Relaxed point defects in SrZnO2 (Pnma)

Each is one defect in a periodic cell, named by the atoms that it adds and removes. Nearby atoms may have rearranged, and its site needn't be the most stable one. Unless it was free, the lattice is the bulk crystal's, which may come from another functional.

One O vacancy (O47Sr24Zn24, charge +1, atomic moments summing to 0.5 μB), loosely relaxed in r2SCAN:
95
Lattice="-5.8182 -10.0104 0 5.8182 -10.0104 0 -5.8182 0 11.3308" pbc="T T T"
O -1.531 -17.535 0.453
O -1.512 -14.199 0.462
O -1.517 -10.847 0.479
O 4.287 -10.828 0.452
O -1.517 -7.504 0.48
O -1.513 -4.151 0.461
Zn -1.102 -19.187 1.485
Zn -1.167 -15.874 1.474
Sr -3.999 -14.178 1.483
Sr 1.819 -14.183 1.483
Zn -1.155 -12.538 1.459
Sr -3.959 -10.86 1.462
Sr 1.839 -10.85 1.48
Zn -1.153 -9.176 1.473
Sr -3.958 -7.491 1.463
Sr 1.839 -7.501 1.481
Zn -1.155 -5.812 1.459
Zn -1.167 -2.476 1.474
O 0.317 -15.908 2.737
O -5.501 -12.454 2.737
O 0.325 -12.529 2.725
O 0.327 -9.176 2.738
O 0.325 -5.821 2.725
O -2.589 -15.856 2.933
O -2.586 -12.51 2.919
O -2.668 -9.176 2.897
O 3.3 -9.176 2.949
O -2.586 -5.84 2.919
O -2.589 -2.495 2.934
Sr -1.025 -10.888 4.13
Sr -1.025 -7.463 4.13
Sr -1.116 -17.491 4.232
Zn -4.075 -15.832 4.184
Sr -1.094 -14.188 4.167
Zn -4.075 -12.5 4.18
Zn 1.743 -12.53 4.184
Sr -6.934 -10.871 4.232
Zn 1.77 -9.176 4.18
Zn -4.074 -5.851 4.18
Sr -1.093 -4.162 4.168
Zn -3.633 -9.176 4.564
O -4.429 -14.169 5.193
O -4.459 -10.828 5.194
O 1.395 -10.84 5.188
O -4.459 -7.522 5.194
O 1.395 -7.511 5.188
O -4.429 -4.182 5.193
O -1.758 -9.176 5.961
O -1.411 -15.853 6.13
O -7.23 -12.508 6.13
O -1.401 -12.507 6.103
O -7.256 -9.176 6.149
O -1.401 -5.844 6.103
Sr -4.729 -15.849 7.149
Zn -1.738 -14.172 7.137
Zn -1.788 -10.847 7.107
Zn -1.788 -7.505 7.106
Zn -1.738 -4.179 7.137
Sr -4.729 -2.503 7.148
Sr -4.73 -12.52 7.158
Zn -7.563 -10.853 7.172
Sr -4.788 -9.175 7.231
Sr 1.154 -9.175 7.16
Zn -7.562 -7.498 7.171
Sr -4.731 -5.831 7.158
O -3.233 -17.518 8.415
O -3.22 -14.176 8.4
O -9.051 -10.843 8.416
O -3.239 -10.848 8.407
O -3.239 -7.503 8.406
O -3.22 -4.175 8.399
O -0.325 -10.806 8.525
O -0.326 -7.545 8.525
O -6.129 -14.191 8.583
O -6.143 -10.852 8.61
O -6.143 -7.499 8.609
O -6.13 -4.16 8.584
Zn -4.68 -17.522 9.838
Zn -4.645 -14.184 9.848
Sr -7.641 -12.525 9.841
Sr -1.815 -12.502 9.834
Sr -1.83 -9.176 9.825
Sr -7.641 -5.827 9.842
Sr -1.815 -5.848 9.835
Zn -4.645 -4.168 9.848
Zn -4.68 -0.828 9.839
Zn -4.653 -10.856 9.87
Sr -7.643 -9.174 9.856
Zn -4.653 -7.495 9.869
O -4.317 -15.86 10.86
O -4.31 -12.521 10.876
O -10.129 -9.175 10.862
O -4.322 -9.175 10.87
O -4.31 -5.83 10.876
O -4.317 -2.49 10.859

One Zn vacancy (O48Sr24Zn23, charge -1, atomic moments summing to 0.9 μB), relaxed in r2SCAN:
95
Lattice="-5.8182 -10.0104 0 5.8182 -10.0104 0 -5.8182 0 11.3308" pbc="T T T"
O -1.579 -11.063 0.391
O -1.579 -7.29 0.392
O -1.568 -17.549 0.454
O -1.521 -14.26 0.46
O 4.25 -10.814 0.454
O -1.52 -4.092 0.46
Zn -1.176 -12.583 1.449
Zn -1.175 -5.769 1.448
Zn -1.192 -19.187 1.476
Zn -1.18 -15.907 1.481
Sr -4.009 -14.169 1.475
Sr 1.81 -14.193 1.475
Sr -3.87 -10.827 1.493
Sr 1.705 -10.839 1.46
Sr -3.869 -7.526 1.493
Sr 1.705 -7.514 1.461
Zn -1.179 -2.445 1.482
O 0.302 -15.874 2.742
O -5.516 -12.489 2.743
O 0.296 -12.542 2.737
O 0.296 -5.809 2.737
O -5.564 -9.176 2.761
O -2.622 -15.872 2.918
O -2.608 -12.554 2.945
O 0.397 -9.176 2.855
O 3.192 -9.176 2.916
O -2.607 -5.798 2.944
O -2.622 -2.48 2.918
O -2.686 -9.176 3.026
Sr -1.12 -10.808 4.059
Sr -1.12 -7.545 4.058
Sr -1.126 -17.501 4.206
Zn -4.097 -15.846 4.182
Sr -1.108 -14.183 4.174
Zn -4.103 -12.507 4.186
Zn 1.722 -12.517 4.182
Sr -6.943 -10.862 4.205
Zn -4.148 -9.176 4.225
Zn 1.758 -9.176 4.234
Zn -4.103 -5.845 4.185
Sr -1.108 -4.168 4.174
O -4.432 -14.182 5.202
O -4.484 -10.855 5.226
O 1.468 -10.852 5.222
O -4.484 -7.497 5.226
O 1.468 -7.5 5.222
O -4.431 -4.17 5.202
O -1.408 -15.855 6.149
O -7.226 -12.507 6.148
O -1.378 -12.505 6.102
O -7.226 -9.176 6.12
O -1.349 -9.176 6.1
O -1.378 -5.847 6.102
Zn -1.725 -14.166 7.129
Sr -4.728 -12.514 7.148
Zn -1.705 -10.837 7.109
Zn -1.703 -7.514 7.11
Sr -4.728 -5.838 7.148
Zn -1.725 -4.186 7.129
Sr -4.703 -15.854 7.153
Zn -7.543 -10.809 7.191
Sr -4.732 -9.176 7.181
Sr 1.135 -9.175 7.189
Zn -7.543 -7.543 7.191
Sr -4.703 -2.5 7.153
O -3.219 -17.496 8.413
O -3.215 -14.15 8.385
O -9.037 -10.867 8.412
O -3.193 -10.84 8.383
O -3.192 -7.511 8.382
O -3.215 -4.203 8.384
O -6.114 -14.199 8.569
O -6.103 -10.848 8.59
O -0.292 -10.832 8.591
O -6.103 -7.503 8.589
O -0.292 -7.52 8.592
O -6.114 -4.154 8.569
Zn -4.638 -14.18 9.839
Sr -7.643 -12.529 9.807
Sr -1.781 -12.503 9.84
Zn -4.613 -10.875 9.828
Sr -1.808 -9.176 9.823
Zn -4.613 -7.478 9.828
Sr -7.643 -5.825 9.808
Sr -1.781 -5.849 9.84
Zn -4.638 -4.172 9.838
Zn -4.608 -17.531 9.863
Zn -4.609 -0.821 9.863
Sr -7.438 -9.175 10.217
O -4.356 -9.176 10.828
O -4.345 -15.839 10.86
O -4.285 -12.522 10.857
O -10.088 -9.176 10.894
O -4.285 -5.831 10.856
O -4.345 -2.513 10.859

One interstitial O atom (O49Sr24Zn24, charge -2), loosely relaxed in r2SCAN:
97
Lattice="-5.8182 -10.0104 0 5.8182 -10.0104 0 -5.8182 0 11.3308" pbc="T T T"
O -0.642 -14.357 0.308
O -2.867 -12.702 0.288
O -0.904 -10.715 0.38
O -1.514 -17.52 0.464
O 4.134 -10.785 0.477
O -1.495 -7.497 0.466
O -1.623 -4.216 0.498
Zn -1.226 -12.578 1.336
Zn -1.135 -2.477 1.349
Sr 1.696 -10.854 1.44
Zn -1.218 -19.197 1.486
Zn -1.087 -15.857 1.452
Sr -4.136 -14.168 1.54
Sr 1.747 -14.191 1.467
Sr -3.991 -10.948 1.462
Zn -1.111 -9.148 1.471
Sr -3.998 -7.544 1.489
Sr 1.826 -7.492 1.486
Zn -1.228 -5.839 1.502
O 0.237 -12.53 2.741
O -5.54 -9.189 2.742
O 0.307 -15.916 2.81
O -5.578 -12.506 2.776
O 0.311 -9.123 2.801
O 0.255 -5.877 2.786
O -2.61 -15.809 2.864
O -2.609 -9.21 2.882
O 3.196 -9.137 2.941
O -2.636 -2.495 2.901
O -2.627 -5.877 2.952
O -2.595 -12.51 3.079
Zn 1.701 -12.514 4.148
Sr -6.968 -10.854 4.148
Sr -1.108 -10.858 4.149
Sr -1.11 -17.518 4.172
Zn -4.094 -15.848 4.179
Sr -1.118 -14.173 4.169
Zn -4.124 -12.507 4.221
Zn -4.104 -9.204 4.159
Zn 1.726 -9.173 4.204
Sr -1.121 -7.515 4.188
Zn -4.099 -5.852 4.214
Sr -1.162 -4.158 4.162
O -4.461 -14.197 5.213
O 1.409 -10.851 5.214
O -4.466 -10.833 5.226
O -4.413 -7.535 5.209
O 1.418 -7.494 5.219
O -4.404 -4.166 5.218
O -1.404 -15.86 6.105
O -7.241 -12.51 6.14
O -1.392 -12.513 6.134
O -7.244 -9.178 6.116
O -1.404 -9.154 6.104
O -1.43 -5.833 6.127
Zn -7.556 -10.834 7.146
Zn -1.724 -10.827 7.122
Sr -4.692 -9.159 7.146
Zn -7.53 -7.507 7.139
Sr -4.687 -15.855 7.168
Zn -1.723 -14.19 7.151
Sr -4.67 -12.518 7.19
Sr 1.124 -9.18 7.161
Zn -1.709 -7.502 7.152
Sr -4.698 -5.816 7.179
Zn -1.739 -4.172 7.153
Sr -4.715 -2.5 7.156
O -3.19 -17.557 8.39
O -3.213 -14.215 8.403
O -3.206 -10.801 8.383
O -3.193 -7.467 8.401
O -6.072 -14.229 8.522
O -9.02 -10.883 8.464
O -6.066 -10.778 8.516
O -0.293 -10.768 8.504
O -6.094 -4.215 8.53
O -3.204 -4.117 8.464
O -6.104 -7.499 8.584
O -0.287 -7.498 8.604
Zn -4.596 -17.572 9.846
Sr -7.389 -12.496 9.769
Sr -1.818 -12.509 9.823
Sr -1.819 -9.169 9.842
Zn -4.617 -7.446 9.847
Sr -7.622 -5.826 9.849
Zn -4.643 -10.788 9.874
Sr -7.58 -9.186 9.86
Sr -1.8 -5.797 9.868
Zn -4.659 -4.042 9.925
Zn -4.702 -0.895 9.878
Zn -4.729 -14.251 9.969
O -4.152 -15.95 10.843
O -4.258 -12.496 10.786
O -4.232 -9.098 10.836
O -10.069 -9.233 10.869
O -4.285 -5.784 10.873
O -5.336 -2.455 10.863

One interstitial O atom (O49Sr24Zn24, charge -1, atomic moments summing to 0.9 μB), loosely relaxed in r2SCAN:
97
Lattice="-5.8182 -10.0104 0 5.8182 -10.0104 0 -5.8182 0 11.3308" pbc="T T T"
O -0.904 -14.27 0.444
O -1.532 -17.52 0.467
O -1.372 -10.821 0.466
O 4.136 -10.8 0.471
O -1.504 -7.513 0.471
O -1.573 -4.193 0.507
Zn -1.291 -12.593 1.417
Sr -3.99 -10.945 1.401
Zn -1.218 -2.469 1.43
Zn -1.235 -19.198 1.488
Zn -1.184 -15.881 1.506
Sr 1.666 -14.192 1.456
Sr 1.716 -10.864 1.458
Zn -1.189 -9.173 1.49
Sr -4.038 -7.533 1.491
Sr 1.773 -7.517 1.481
Zn -1.273 -5.85 1.513
Sr 1.577 -4.242 1.626
O -5.548 -9.212 2.723
O 0.261 -15.91 2.81
O -5.602 -12.509 2.783
O 0.23 -12.509 2.769
O 0.277 -9.169 2.77
O 0.203 -5.914 2.814
O -2.658 -15.841 2.898
O -2.642 -12.553 2.927
O -2.64 -9.201 2.899
O 3.176 -9.157 2.931
O -2.671 -5.859 2.937
O -2.664 -2.494 2.904
Sr -1.137 -10.864 4.147
Sr -1.131 -17.534 4.19
Zn -4.132 -15.883 4.198
Sr -1.143 -14.182 4.183
Zn -4.137 -12.502 4.171
Zn 1.673 -12.512 4.162
Sr -6.977 -10.85 4.165
Zn -4.131 -9.198 4.151
Zn 1.7 -9.182 4.185
Sr -1.169 -7.525 4.196
Zn -4.134 -5.85 4.209
Sr -1.203 -4.167 4.184
O -4.422 -14.189 5.179
O -4.419 -10.847 5.202
O 1.408 -10.843 5.215
O -4.42 -7.531 5.205
O 1.408 -7.517 5.224
O -4.403 -4.167 5.219
O -1.373 -15.849 6.124
O -7.197 -12.502 6.143
O -1.394 -12.513 6.119
O -7.216 -9.171 6.122
O -1.39 -9.15 6.112
O -1.388 -5.834 6.125
Sr -4.61 -12.51 7.134
Zn -7.506 -10.826 7.149
Zn -1.678 -10.825 7.115
Sr 1.153 -9.168 7.142
Sr -4.651 -9.148 7.129
Sr -4.642 -15.846 7.152
Zn -1.632 -14.179 7.169
Zn -7.488 -7.499 7.155
Zn -1.673 -7.491 7.167
Sr -4.648 -5.809 7.192
Zn -1.67 -4.172 7.154
Sr -4.646 -2.491 7.153
O -3.155 -17.531 8.402
O -3.131 -14.191 8.407
O -3.148 -10.814 8.387
O -3.159 -7.48 8.424
O -3.138 -4.132 8.426
O -6.003 -14.213 8.526
O -8.962 -10.871 8.468
O -6.017 -10.769 8.516
O -0.258 -10.766 8.501
O -6.069 -7.495 8.58
O -0.255 -7.479 8.599
O -6.016 -4.164 8.581
Zn -4.569 -17.517 9.838
Sr -7.263 -12.484 9.774
Sr -1.718 -12.495 9.843
Zn -4.544 -10.796 9.816
Sr -1.777 -9.147 9.84
Zn -4.639 -0.782 9.814
Zn -4.556 -14.215 9.855
Sr -7.565 -9.171 9.858
Zn -4.596 -7.458 9.852
Sr -7.534 -5.816 9.868
Sr -1.774 -5.776 9.89
Zn -4.506 -4.013 9.948
O -4.309 -12.489 10.796
O -4.195 -15.882 10.853
O -10.067 -9.173 10.865
O -4.297 -9.139 10.853
O -4.318 -5.815 10.889
O -5.205 -2.312 10.903
O -8.968 -13.027 11.283

One interstitial Sr atom (O48Sr25Zn24, charge +2), loosely relaxed in r2SCAN:
97
Lattice="-5.8182 -10.0104 0 5.8182 -10.0104 0 -5.8182 0 11.3308" pbc="T T T"
O 4.232 -10.809 0.39
O -1.584 -7.514 0.393
O -1.623 -4.156 0.356
O -1.577 -17.49 0.501
O -1.66 -14.169 0.512
O -1.574 -10.847 0.506
Sr 1.692 -4.154 1.012
Zn -1.161 -19.207 1.435
Sr 1.726 -14.167 1.417
Sr 1.809 -10.779 1.416
Zn -1.165 -9.126 1.439
Sr -4.007 -7.543 1.418
Zn -1.288 -5.813 1.378
Zn -1.29 -2.498 1.376
Zn -1.289 -15.84 1.527
Zn -1.287 -12.502 1.525
Sr -4.018 -10.888 1.536
Sr 1.801 -7.434 1.536
O -5.62 -12.507 2.553
O 0.2 -5.808 2.556
O 0.26 -15.865 2.695
O 0.26 -12.468 2.696
O -5.446 -9.231 2.701
O 0.373 -9.088 2.702
O -2.701 -5.881 2.839
O -2.704 -2.432 2.837
O -2.54 -9.156 2.917
O 3.278 -9.169 2.912
O -2.669 -15.767 3.089
O -2.67 -12.567 3.088
Sr -4.602 -14.161 3.766
Sr -0.902 -17.674 4.08
Sr -0.923 -14.166 4.114
Zn 1.655 -12.369 4.095
Sr -6.799 -10.921 4.108
Sr -0.893 -10.657 4.077
Sr -0.977 -7.401 4.109
Zn -4.165 -5.952 4.094
Zn -3.969 -9.195 4.188
Zn 1.857 -9.118 4.192
Sr -1.822 -4.156 4.243
Zn -3.085 -16.121 4.99
Zn -3.08 -12.195 4.981
O -4.287 -4.156 5.056
O 1.408 -10.78 5.178
O -4.416 -7.54 5.179
O -4.367 -10.832 5.276
O 1.459 -7.49 5.281
O -3.582 -14.177 5.779
O -1.393 -15.967 6.005
O -1.401 -12.368 6.005
O -7.132 -12.542 6.093
O -7.18 -9.224 6.053
O -1.357 -9.099 6.051
O -1.313 -5.783 6.094
Zn -1.924 -14.171 7.057
Zn -7.558 -10.849 7.1
Zn -1.734 -10.697 7.128
Zn -7.547 -7.621 7.131
Zn -1.737 -7.476 7.102
Sr -4.731 -5.856 7.085
Sr -4.731 -2.457 7.085
Sr -4.732 -9.168 7.155
Sr 1.09 -9.156 7.156
Zn -1.699 -4.158 7.176
Sr -4.811 -12.49 7.347
Sr -4.812 -15.848 7.351
O -9.046 -10.845 8.347
O -3.226 -7.479 8.344
O -3.244 -4.157 8.303
O -3.228 -17.518 8.384
O -3.231 -10.818 8.379
O -6.194 -4.156 8.352
O -3.236 -14.168 8.533
O -0.325 -10.816 8.521
O -6.14 -7.507 8.525
O -6.167 -10.82 8.603
O -0.347 -7.507 8.606
O -6.181 -14.169 8.66
Zn -4.722 -4.158 9.601
Sr -7.67 -12.479 9.847
Sr -1.823 -12.489 9.773
Sr -7.665 -9.174 9.838
Sr -1.851 -9.15 9.837
Zn -4.672 -7.517 9.798
Sr -7.641 -5.836 9.777
Sr -1.852 -5.845 9.848
Zn -4.68 -0.793 9.799
Zn -4.67 -17.548 9.859
Zn -4.662 -14.171 9.909
Zn -4.669 -10.79 9.855
O -4.383 -5.801 10.686
O -4.386 -2.511 10.684
O -4.336 -9.128 10.847
O -4.39 -15.871 10.856
O -4.391 -12.467 10.854
O -10.154 -9.198 10.852

One interstitial Zn atom (O48Sr24Zn25, charge +2), loosely relaxed in r2SCAN:
97
Lattice="-5.8182 -10.0104 0 5.8182 -10.0104 0 -5.8182 0 11.3308" pbc="T T T"
O -1.242 -10.842 0.332
O -1.556 -17.49 0.449
O -1.467 -14.202 0.399
O -1.467 -7.485 0.402
O -1.554 -4.197 0.451
O 4.395 -10.842 0.584
Zn -0.455 -12.676 0.967
Zn -0.478 -9.013 0.998
Sr -4.788 -10.842 1.263
Zn -1.09 -15.843 1.466
Sr -3.886 -14.095 1.5
Sr -3.881 -7.593 1.5
Zn -1.087 -5.844 1.467
Zn -1.255 -19.041 1.559
Sr 1.932 -14.313 1.556
Sr 1.943 -10.84 1.62
Sr 1.928 -7.38 1.556
Zn -1.256 -2.643 1.557
Zn -2.137 -10.872 1.971
O 0.36 -15.867 2.738
O 0.32 -12.484 2.725
O 0.327 -9.196 2.736
O 0.36 -5.821 2.741
O -5.558 -12.566 2.774
O -5.555 -9.12 2.776
O -2.547 -15.786 2.932
O -2.616 -9.316 2.944
O -2.544 -5.905 2.933
O -2.621 -12.399 2.964
O 3.221 -9.134 2.976
O -2.6 -2.544 2.974
Sr -1.097 -14.129 4.137
Sr -1.1 -7.561 4.14
Sr -1.051 -17.475 4.228
Zn -4.048 -15.809 4.207
Zn 1.742 -12.562 4.212
Zn -4.12 -12.454 4.212
Sr -6.962 -10.845 4.242
Zn -4.109 -9.242 4.207
Zn 1.747 -9.125 4.217
Zn -4.048 -5.881 4.205
Sr -1.054 -4.213 4.229
Sr -0.927 -10.843 4.423
O -4.399 -14.152 5.217
O 1.448 -10.844 5.193
O -4.39 -7.541 5.212
O 1.374 -7.481 5.198
O -4.443 -4.198 5.195
O -4.515 -10.845 5.266
O -1.413 -15.819 6.132
O -7.244 -9.156 6.149
O -1.417 -5.869 6.133
O -7.243 -12.532 6.15
O -1.42 -12.491 6.188
O -1.423 -9.199 6.187
Zn -7.547 -10.844 7.123
Zn -7.575 -7.472 7.135
Zn -1.756 -4.205 7.135
Sr -4.743 -15.835 7.151
Zn -1.776 -14.178 7.156
Sr -4.742 -12.511 7.195
Zn -1.808 -10.845 7.237
Sr -4.74 -9.177 7.187
Sr 1.082 -9.145 7.156
Zn -1.776 -7.512 7.156
Sr -4.742 -5.854 7.152
Sr -4.735 -2.533 7.154
O -3.245 -17.493 8.393
O -9.053 -10.843 8.353
O -3.247 -4.196 8.393
O -3.238 -14.137 8.475
O -3.239 -7.554 8.475
O -6.147 -14.186 8.597
O -6.158 -10.843 8.605
O -3.251 -10.842 8.571
O -0.333 -10.845 8.598
O -6.145 -7.503 8.594
O -0.329 -7.507 8.596
O -6.146 -4.169 8.596
Sr -7.709 -12.533 9.731
Sr -7.704 -9.152 9.736
Zn -4.61 -0.833 9.749
Sr -7.655 -5.83 9.823
Sr -1.839 -5.85 9.824
Zn -4.667 -17.477 9.852
Zn -4.687 -14.219 9.888
Sr -1.774 -12.523 9.855
Zn -4.742 -10.84 9.937
Sr -1.767 -9.164 9.854
Zn -4.689 -7.474 9.89
Zn -4.668 -4.21 9.854
O -10.16 -9.177 10.813
O -4.339 -2.498 10.814
O -4.296 -15.864 10.913
O -4.299 -5.825 10.913
O -4.574 -12.536 11.047
O -4.582 -9.152 11.05

One interstitial Zn atom (O48Sr24Zn25, charge +1, atomic moments summing to 0.6 μB), relaxed in r2SCAN:
97
Lattice="-5.8182 -10.0104 0 5.8182 -10.0104 0 -5.8182 0 11.3308" pbc="T T T"
O -0.877 -10.844 0.306
O -1.551 -17.478 0.447
O -1.433 -14.205 0.403
O -1.434 -7.484 0.404
O -1.551 -4.211 0.447
O 4.305 -10.844 0.57
Zn -0.434 -12.672 1.01
Zn -0.439 -9.017 1.016
Sr -4.927 -10.845 1.199
Zn -1.052 -15.844 1.465
Sr -3.828 -14.051 1.508
Sr -3.83 -7.638 1.508
Zn -1.052 -5.845 1.465
Zn -1.262 -19.03 1.555
Sr 1.944 -14.321 1.566
Sr 1.939 -10.844 1.618
Sr 1.944 -7.368 1.565
Zn -1.261 -2.659 1.555
Zn -2.259 -10.844 1.782
O 0.393 -15.896 2.741
O 0.392 -5.794 2.741
O -5.539 -12.566 2.765
O 0.391 -12.543 2.75
O -5.539 -9.123 2.764
O 0.391 -9.146 2.751
O -2.516 -15.779 2.943
O -2.516 -5.91 2.944
O -2.533 -12.396 3.012
O -2.533 -9.291 3.012
O 3.255 -9.13 3.003
O -2.563 -2.547 3.002
Sr -1.051 -14.135 4.141
Sr -1.051 -7.553 4.142
Sr -1.025 -17.479 4.23
Zn -4.014 -15.796 4.218
Zn 1.779 -12.566 4.24
Zn -4.06 -12.444 4.209
Sr -6.931 -10.845 4.25
Zn -4.061 -9.245 4.208
Zn 1.78 -9.123 4.242
Zn -4.014 -5.893 4.218
Sr -1.025 -4.209 4.23
Sr -0.946 -10.844 4.32
O -4.402 -14.145 5.226
O 1.451 -10.845 5.202
O -4.402 -7.544 5.225
O 1.397 -7.468 5.219
O -4.422 -4.211 5.218
O -4.523 -10.845 5.267
O -1.421 -15.832 6.136
O -1.42 -5.857 6.136
O -7.251 -12.529 6.152
O -1.419 -12.497 6.167
O -7.251 -9.16 6.151
O -1.419 -9.192 6.168
Zn -1.802 -14.177 7.141
Zn -7.584 -10.844 7.122
Zn -7.609 -7.486 7.138
Zn -1.801 -7.512 7.142
Zn -1.791 -4.193 7.138
Sr -4.769 -15.834 7.161
Sr -4.775 -12.507 7.205
Zn -1.835 -10.844 7.195
Sr -4.775 -9.183 7.204
Sr 1.035 -9.151 7.16
Sr -4.77 -5.856 7.161
Sr -4.783 -2.528 7.16
O -3.276 -17.504 8.397
O -3.269 -14.156 8.449
O -9.084 -10.845 8.354
O -3.269 -7.533 8.449
O -3.276 -4.185 8.397
O -3.294 -10.845 8.536
O -6.179 -14.178 8.612
O -6.197 -10.845 8.609
O -0.387 -10.845 8.593
O -6.179 -7.511 8.612
O -0.368 -7.5 8.592
O -6.186 -4.179 8.592
Zn -4.659 -0.834 9.734
Sr -7.74 -12.526 9.764
Sr -7.739 -9.163 9.764
Sr -7.684 -5.836 9.82
Sr -1.866 -5.842 9.82
Zn -4.72 -17.475 9.86
Zn -4.708 -14.23 9.896
Sr -1.848 -12.523 9.854
Sr -1.849 -9.167 9.854
Zn -4.708 -7.461 9.896
Zn -4.72 -4.215 9.859
Zn -4.809 -10.845 9.987
O -10.228 -9.174 10.786
O -4.41 -2.507 10.786
O -4.295 -15.88 10.914
O -4.294 -5.81 10.914
O -4.471 -12.58 11.03
O -4.47 -9.11 11.029

O in place of one Sr atom (O49Sr23Zn24, charge -2), loosely relaxed in r2SCAN:
96
Lattice="-5.8182 -10.0104 0 5.8182 -10.0104 0 -5.8182 0 11.3308" pbc="T T T"
O -1.492 -14.147 0.451
O -1.665 -10.887 0.453
O -1.523 -7.499 0.466
O -1.481 -4.198 0.458
O -1.465 -17.409 0.569
O 4.388 -10.92 0.572
Zn -1.131 -19.162 1.27
Zn -1.089 -9.214 1.412
Zn -1.127 -15.757 1.5
Sr -3.972 -14.157 1.471
Sr 1.85 -14.181 1.479
Zn -1.157 -12.479 1.467
Sr -4.013 -10.844 1.462
Sr 1.939 -10.823 1.466
Sr -3.975 -7.505 1.465
Zn -1.14 -5.861 1.474
Zn -1.13 -2.577 1.497
Sr 1.893 -7.441 1.562
O 0.339 -12.483 2.714
O -5.5 -9.161 2.686
O 0.336 -5.817 2.748
O 0.349 -15.805 2.753
O -5.473 -12.544 2.758
O 0.336 -9.165 2.757
O -2.568 -12.513 2.935
O -2.57 -9.179 2.908
O 3.255 -9.159 2.913
O -2.567 -5.843 2.923
O -2.574 -2.539 2.938
O -2.565 -15.785 2.963
Sr -1.063 -17.52 4.124
Sr -6.887 -10.828 4.108
Zn -4.079 -9.174 4.141
Zn -4.063 -15.831 4.198
Sr -1.066 -14.155 4.199
Zn -4.051 -12.506 4.179
Zn 1.751 -12.506 4.171
Sr -1.086 -10.832 4.187
Zn 1.773 -9.179 4.175
Sr -1.081 -7.516 4.176
Zn -4.05 -5.84 4.175
Sr -1.08 -4.178 4.192
O -4.396 -14.172 5.196
O -4.423 -10.836 5.167
O 1.433 -10.842 5.193
O -4.421 -7.509 5.164
O 1.441 -7.503 5.186
O -4.401 -4.167 5.178
O -1.371 -15.834 6.129
O -7.219 -12.536 6.099
O -1.378 -12.49 6.113
O -7.169 -9.17 6.096
O -1.376 -9.178 6.102
O -1.346 -5.852 6.099
Sr -4.636 -15.857 7.142
Sr -4.716 -12.54 7.098
Zn -7.532 -10.851 7.103
Zn -7.481 -7.511 7.138
Sr -4.704 -5.808 7.107
Sr -4.664 -2.502 7.141
Zn -1.695 -14.128 7.16
Zn -1.697 -10.772 7.227
Sr -4.636 -9.179 7.158
Sr 1.126 -9.17 7.16
Zn -1.657 -7.565 7.205
Zn -1.691 -4.224 7.153
O -3.276 -10.948 8.327
O -3.234 -7.372 8.27
O -3.139 -17.524 8.401
O -3.184 -14.191 8.396
O -8.999 -10.833 8.39
O -3.189 -4.163 8.389
O -6.119 -10.903 8.51
O -0.188 -10.922 8.474
O -0.16 -7.418 8.476
O -6.092 -14.192 8.591
O -6.059 -7.519 8.605
O -6.096 -4.169 8.585
Zn -4.621 -17.57 9.832
Zn -4.591 -14.213 9.832
Sr -7.656 -12.551 9.813
Zn -4.644 -11.053 9.754
Sr -7.577 -9.193 9.822
Zn -4.503 -7.39 9.769
Sr -7.595 -5.815 9.833
Zn -4.608 -4.161 9.833
Zn -4.654 -0.779 9.838
Sr -1.737 -12.304 9.86
Sr -1.718 -6.038 9.854
O -4.32 -2.486 10.846
O -4.284 -15.876 10.857
O -4.209 -12.576 10.885
O -10.048 -9.173 10.877
O -3.977 -8.914 10.927
O -4.253 -5.793 10.887
O -5.3 -9.688 11.082
